Relaxed structures from a DFT study of EtOH adsorbed on Ge(100)-(2×1), with one OH and one H on each dimer, and every OH on the same side of the row

They can include metastable forms and reference structures, such as a clean host or a free molecule. Learned potentials proposed many of the starting structures, and made any amorphous part.

A slab (C2Ge56H30O5), relaxed in r2SCAN+rVV10 with the first 32 atoms held:
93
Lattice="11.3135 0 0 0 11.3135 0 0 0 32" pbc="T T F"
H 3.679 0.85 5.012
H 9.329 0.845 5
H 4.81 1.982 5.005
H 10.466 1.981 5.005
H 0.845 3.673 5
H 6.507 3.678 5.011
H 1.98 4.81 5.005
H 7.639 4.811 5.005
H 3.673 6.502 5
H 9.335 6.507 5.012
H 4.809 7.638 5.005
H 10.467 7.639 5.005
H 0.85 9.335 5.012
H 6.502 9.33 5
H 1.982 10.467 5.005
H 7.637 10.466 5.005
Ge 2.828 0 5.94
Ge 8.485 0 5.94
Ge 0 2.828 5.94
Ge 5.657 2.828 5.94
Ge 2.828 5.657 5.94
Ge 8.485 5.657 5.94
Ge 0 8.485 5.94
Ge 5.657 8.485 5.94
Ge 1.414 1.414 7.354
Ge 7.071 1.414 7.354
Ge 4.243 4.243 7.354
Ge 9.899 4.243 7.354
Ge 1.414 7.071 7.354
Ge 7.071 7.071 7.354
Ge 4.243 9.899 7.354
Ge 9.899 9.899 7.354
Ge 11.294 0.022 8.761
Ge 2.806 2.848 8.76
Ge 8.512 2.814 8.759
Ge 0.011 5.632 8.76
Ge 5.638 5.68 8.761
Ge 2.855 8.473 8.76
Ge 8.462 8.504 8.761
Ge 5.672 11.285 8.759
Ge 4.232 1.402 10.089
Ge 7.088 4.259 10.091
Ge 9.888 7.063 10.095
Ge 1.427 9.913 10.094
Ge 9.904 1.419 10.249
Ge 1.403 4.234 10.247
Ge 4.249 7.079 10.249
Ge 7.063 9.891 10.252
Ge 5.692 2.798 11.415
Ge 0.03 8.461 11.425
Ge 2.818 0.016 11.499
Ge 8.471 5.676 11.502
Ge 11.309 2.828 11.726
Ge 2.821 5.662 11.675
Ge 5.656 8.483 11.732
Ge 8.486 11.309 11.685
Ge 4.328 4.155 12.9
Ge 9.989 9.809 12.928
Ge 7.011 1.476 13.003
Ge 9.824 4.322 13.026
Ge 1.348 7.132 13.005
Ge 4.162 9.971 13.029
Ge 1.467 1.355 13.08
Ge 7.138 7.023 13.094
Ge 3.419 2.333 14.226
Ge 6.161 5.07 14.221
Ge 5.152 0.517 14.27
Ge 7.971 3.329 14.275
Ge 10.809 6.172 14.28
Ge 9.078 7.995 14.272
Ge 2.301 8.99 14.275
Ge 0.499 10.743 14.258
H 5.514 0.194 15.728
H 8.309 2.965 15.728
H 11.198 5.809 15.721
H 2.653 8.605 15.719
O 3.234 3.102 15.857
O 5.563 5.436 15.897
H 5.419 8.581 15.933
O 8.874 8.697 15.895
O 11.286 11.16 15.92
H 4.87 4.81 16.15
H 10.591 10.548 16.205
H 8.192 8.199 16.41
H 2.796 2.53 16.495
H 6.377 6.713 16.823
C 5.795 8.574 16.967
O 6.781 7.551 17.121
H 6.316 9.518 17.133
H 4.121 7.471 17.761
C 4.654 8.406 17.947
H 3.939 9.226 17.85
H 5.032 8.392 18.969

A slab (C2Ge56H30O5), relaxed in r2SCAN+rVV10 with the first 32 atoms held:
93
Lattice="11.3135 0 0 0 11.3135 0 0 0 32" pbc="T T F"
H 3.679 0.85 5.012
H 9.329 0.845 5
H 4.81 1.982 5.005
H 10.466 1.981 5.005
H 0.845 3.673 5
H 6.507 3.678 5.011
H 1.98 4.81 5.005
H 7.639 4.811 5.005
H 3.673 6.502 5
H 9.335 6.507 5.012
H 4.809 7.638 5.005
H 10.467 7.639 5.005
H 0.85 9.335 5.012
H 6.502 9.33 5
H 1.982 10.467 5.005
H 7.637 10.466 5.005
Ge 2.828 0 5.94
Ge 8.485 0 5.94
Ge 0 2.828 5.94
Ge 5.657 2.828 5.94
Ge 2.828 5.657 5.94
Ge 8.485 5.657 5.94
Ge 0 8.485 5.94
Ge 5.657 8.485 5.94
Ge 1.414 1.414 7.354
Ge 7.071 1.414 7.354
Ge 4.243 4.243 7.354
Ge 9.899 4.243 7.354
Ge 1.414 7.071 7.354
Ge 7.071 7.071 7.354
Ge 4.243 9.899 7.354
Ge 9.899 9.899 7.354
Ge 11.29 0.02 8.76
Ge 8.497 2.805 8.76
Ge 2.808 2.852 8.76
Ge 0.024 5.645 8.76
Ge 5.635 5.676 8.762
Ge 2.844 8.457 8.759
Ge 8.466 8.507 8.761
Ge 5.684 11.299 8.759
Ge 4.259 1.432 10.089
Ge 7.062 4.237 10.097
Ge 9.91 7.084 10.096
Ge 1.404 9.887 10.088
Ge 9.888 1.408 10.248
Ge 1.418 4.251 10.249
Ge 7.076 9.905 10.25
Ge 4.235 7.062 10.251
Ge 8.514 5.634 11.433
Ge 2.862 11.285 11.412
Ge 5.645 2.847 11.499
Ge 11.303 8.501 11.498
Ge 8.481 0.002 11.727
Ge 11.303 2.836 11.68
Ge 2.825 5.655 11.73
Ge 5.659 8.48 11.684
Ge 1.498 1.325 12.9
Ge 7.156 6.981 12.935
Ge 6.997 1.496 13.027
Ge 9.831 4.306 13.016
Ge 1.334 7.143 13.029
Ge 4.183 9.963 12.995
Ge 4.306 4.192 13.086
Ge 9.953 9.84 13.078
Ge 3.336 2.238 14.213
Ge 0.591 10.815 14.225
Ge 5.144 0.499 14.27
Ge 7.973 3.349 14.288
Ge 6.234 5.17 14.278
Ge 10.789 6.166 14.283
Ge 8.984 7.919 14.259
Ge 2.329 9.003 14.264
H 5.477 0.135 15.725
H 8.361 2.98 15.728
H 11.148 5.793 15.73
H 2.702 8.678 15.718
O 0.403 0.266 15.858
O 2.752 2.607 15.893
O 5.994 5.878 15.893
O 8.46 8.347 15.921
H 2.716 6.009 16.083
H 2.057 1.986 16.156
H 7.764 7.741 16.211
H 5.308 5.387 16.41
H 11.267 11.008 16.49
H 3.562 3.88 16.791
C 2.888 5.685 17.121
O 3.93 4.706 17.162
H 1.957 5.238 17.485
H 4.213 7.312 17.602
C 3.295 6.857 17.981
H 2.511 7.617 17.984
H 3.468 6.532 19.007

A slab (C2Ge56H30O5), relaxed in r2SCAN+rVV10 with the first 32 atoms held:
93
Lattice="11.3135 0 0 0 11.3135 0 0 0 32" pbc="T T F"
H 3.679 0.85 5.012
H 9.329 0.845 5
H 4.81 1.982 5.005
H 10.466 1.981 5.005
H 0.845 3.673 5
H 6.507 3.678 5.011
H 1.98 4.81 5.005
H 7.639 4.811 5.005
H 3.673 6.502 5
H 9.335 6.507 5.012
H 4.809 7.638 5.005
H 10.467 7.639 5.005
H 0.85 9.335 5.012
H 6.502 9.33 5
H 1.982 10.467 5.005
H 7.637 10.466 5.005
Ge 2.828 0 5.94
Ge 8.485 0 5.94
Ge 0 2.828 5.94
Ge 5.657 2.828 5.94
Ge 2.828 5.657 5.94
Ge 8.485 5.657 5.94
Ge 0 8.485 5.94
Ge 5.657 8.485 5.94
Ge 1.414 1.414 7.354
Ge 7.071 1.414 7.354
Ge 4.243 4.243 7.354
Ge 9.899 4.243 7.354
Ge 1.414 7.071 7.354
Ge 7.071 7.071 7.354
Ge 4.243 9.899 7.354
Ge 9.899 9.899 7.354
Ge 11.29 0.019 8.761
Ge 2.811 2.85 8.761
Ge 8.5 2.8 8.759
Ge 0.027 5.642 8.759
Ge 5.635 5.676 8.76
Ge 2.84 8.462 8.76
Ge 8.465 8.509 8.76
Ge 5.682 11.301 8.761
Ge 4.254 1.427 10.097
Ge 7.06 4.229 10.09
Ge 9.915 7.088 10.088
Ge 1.403 9.893 10.095
Ge 1.418 4.244 10.247
Ge 4.234 7.065 10.245
Ge 7.078 9.909 10.249
Ge 9.888 1.403 10.252
Ge 8.517 5.63 11.412
Ge 2.852 11.292 11.431
Ge 5.651 2.84 11.501
Ge 11.3 8.503 11.498
Ge 11.312 2.821 11.682
Ge 2.825 5.656 11.719
Ge 5.65 8.494 11.676
Ge 8.483 11.311 11.738
Ge 1.496 1.326 12.939
Ge 7.156 6.987 12.904
Ge 6.992 1.485 13.043
Ge 9.837 4.305 12.992
Ge 1.343 7.147 13.017
Ge 4.176 9.964 13.006
Ge 4.296 4.185 13.072
Ge 9.968 9.847 13.092
Ge 6.243 5.163 14.222
Ge 9.002 7.889 14.216
Ge 5.12 0.51 14.28
Ge 3.325 2.268 14.254
Ge 7.981 3.357 14.267
Ge 10.808 6.149 14.263
Ge 2.328 8.992 14.276
Ge 0.597 10.812 14.275
H 5.446 0.134 15.733
H 8.351 3.061 15.727
H 11.141 5.788 15.718
H 2.711 8.629 15.719
O 0.378 0.171 15.91
O 2.808 2.698 15.918
O 6.054 5.916 15.86
O 8.44 8.23 15.912
H 9.038 0.738 16.218
H 2.127 2.08 16.217
H 7.76 7.591 16.172
H 7.791 10.792 16.306
H 5.601 5.34 16.485
H 11.182 10.852 16.474
C 8.369 0.197 16.89
H 9.568 9.192 16.925
H 7.674 0.912 17.338
O 10.101 9.865 17.392
C 9.17 10.795 17.959
H 9.768 0.188 18.538
H 8.509 10.268 18.656

A slab (C2Ge56H30O5), relaxed in r2SCAN+rVV10 with the first 32 atoms held:
93
Lattice="11.3135 0 0 0 11.3135 0 0 0 32" pbc="T T F"
H 3.679 0.85 5.012
H 9.329 0.845 5
H 4.81 1.982 5.005
H 10.466 1.981 5.005
H 0.845 3.673 5
H 6.507 3.678 5.011
H 1.98 4.81 5.005
H 7.639 4.811 5.005
H 3.673 6.502 5
H 9.335 6.507 5.012
H 4.809 7.638 5.005
H 10.467 7.639 5.005
H 0.85 9.335 5.012
H 6.502 9.33 5
H 1.982 10.467 5.005
H 7.637 10.466 5.005
Ge 2.828 0 5.94
Ge 8.485 0 5.94
Ge 0 2.828 5.94
Ge 5.657 2.828 5.94
Ge 2.828 5.657 5.94
Ge 8.485 5.657 5.94
Ge 0 8.485 5.94
Ge 5.657 8.485 5.94
Ge 1.414 1.414 7.354
Ge 7.071 1.414 7.354
Ge 4.243 4.243 7.354
Ge 9.899 4.243 7.354
Ge 1.414 7.071 7.354
Ge 7.071 7.071 7.354
Ge 4.243 9.899 7.354
Ge 9.899 9.899 7.354
Ge 11.294 0.023 8.761
Ge 2.805 2.849 8.76
Ge 8.511 2.815 8.758
Ge 0.009 5.634 8.761
Ge 5.638 5.679 8.761
Ge 2.857 8.471 8.759
Ge 8.464 8.503 8.762
Ge 5.673 11.283 8.759
Ge 4.234 1.402 10.085
Ge 7.089 4.258 10.091
Ge 9.884 7.06 10.101
Ge 1.425 9.908 10.09
Ge 9.902 1.421 10.248
Ge 1.403 4.237 10.246
Ge 4.251 7.079 10.251
Ge 7.064 9.889 10.253
Ge 5.693 2.797 11.412
Ge 0.03 8.459 11.428
Ge 2.812 0.019 11.488
Ge 8.459 5.679 11.51
Ge 11.303 2.835 11.724
Ge 2.823 5.66 11.676
Ge 5.663 8.478 11.737
Ge 8.489 11.307 11.684
Ge 4.339 4.161 12.896
Ge 9.982 9.8 12.93
Ge 7.021 1.485 12.999
Ge 9.818 4.326 13.029
Ge 1.352 7.132 13.009
Ge 4.16 9.974 13.014
Ge 1.459 1.353 13.068
Ge 7.125 7.011 13.117
Ge 5.144 0.535 14.248
Ge 3.402 2.343 14.208
Ge 7.965 3.339 14.284
Ge 6.141 5.071 14.267
Ge 10.815 6.173 14.287
Ge 9.073 7.975 14.277
Ge 2.304 8.997 14.273
Ge 0.495 10.744 14.25
H 5.586 9.3 15.649
H 5.496 0.195 15.713
H 8.32 2.947 15.726
H 11.198 5.81 15.729
H 2.672 8.631 15.722
O 3.206 3.091 15.847
O 5.507 5.354 15.923
O 8.857 8.601 15.937
O 11.291 11.167 15.916
H 4.801 4.714 16.1
O 6.114 8.629 16.095
H 7.898 8.689 16.115
H 10.597 10.558 16.205
H 2.757 2.513 16.473
H 4.623 7.556 17.051
C 5.439 8.236 17.308
H 6.857 6.679 17.685
H 5.026 9.126 17.794
C 6.442 7.547 18.197
H 7.253 8.223 18.472
H 5.954 7.203 19.11
